Relaxed point defects in Cs4Cd6S9 (P-1)

Each is one defect in a periodic cell, named by the atoms that it adds and removes. Nearby atoms may have rearranged, and its site needn't be the most stable one. Unless it was free, the lattice is the bulk crystal's, which may come from another functional.

One Cd vacancy (Cd23Cs16S36), relaxed in r2SCAN:
75
Lattice="-12.8179 -0.0211 -0.394 -19.1652 12.0202 -0.3174 12.3621 -0.3147 -14.3953" pbc="T T T"
Cs -14.829 10.402 -14.859
Cs -11.39 7.233 -14.838
Cs -5.053 7.228 -14.699
Cs -8.242 10.458 -14.569
S -5.777 3.711 -13.259
S -17.654 10.325 -12.798
S -14.465 7.468 -12.721
S -11.229 10.202 -12.704
S -2.099 1.449 -12.511
S 1.004 3.941 -12.479
S -7.891 7.577 -12.446
S 3.692 1.932 -12.11
S -4.55 4.999 -12.143
S 2.839 3.744 -11.46
Cd -16.282 8.563 -11.319
Cd -13.075 9.214 -11.293
Cd -6.887 2.664 -11.174
Cd -9.864 8.429 -11.161
Cd -0.285 2.194 -10.877
Cd -3.385 3.102 -10.907
Cd -0.427 5.804 -10.874
Cd -6.678 9.419 -10.921
Cd 9.189 -0.186 -10.844
Cd 2.602 -0.093 -10.781
Cd -6.611 6.089 -10.817
S -5.05 1.445 -9.868
S -11.765 7.371 -9.879
S -14.858 10.36 -9.917
S -8.683 10.23 -9.612
S -7.759 4.324 -9.515
S -1.572 4.096 -9.44
S -5.261 7.767 -9.374
S 1.133 1.109 -9.206
Cs -11.222 4.196 -8.041
Cs -8.274 1.283 -7.731
Cs -14.753 7.289 -7.691
Cs -11.64 10.455 -7.596
Cs -4.914 4.376 -7.487
Cs -17.885 10.43 -7.484
Cs -1.884 1.134 -7.416
Cs -8.345 7.286 -7.413
S -14.38 4.054 -5.769
S -18.321 7.581 -5.567
S -7.983 4.06 -5.52
S -11.92 7.624 -5.473
S -21.242 10.197 -5.547
S -4.784 1.409 -5.348
S -14.863 10.225 -5.346
S 1.683 1.475 -5.125
Cd -22.87 8.539 -4.433
Cd -13.043 5.707 -4.294
Cd -13.034 2.39 -4.179
Cd -16.434 8.537 -4.172
Cd -22.578 11.893 -4.139
Cd -6.648 2.361 -3.955
Cd -9.839 3.263 -4.027
Cd -6.646 5.694 -4.032
Cd -3.41 3.24 -3.879
Cd -19.49 9.38 -3.944
Cd -16.168 11.937 -3.902
Cd -13.071 9.397 -3.807
S -15.181 6.649 -3.013
S -8.809 6.69 -2.847
S -23.985 10.259 -2.767
S -11.757 4.202 -2.687
S -8.489 1.492 -2.458
S -5.315 4.154 -2.515
S -17.565 10.289 -2.541
S -2.057 1.485 -2.337
S -20.48 7.936 -2.025
S -13.969 7.919 -1.862
Cs -4.875 1.255 -0.378
Cs -11.415 1.45 -0.443
Cs -14.583 4.501 -0.385
Cs -8.149 4.574 -0.306
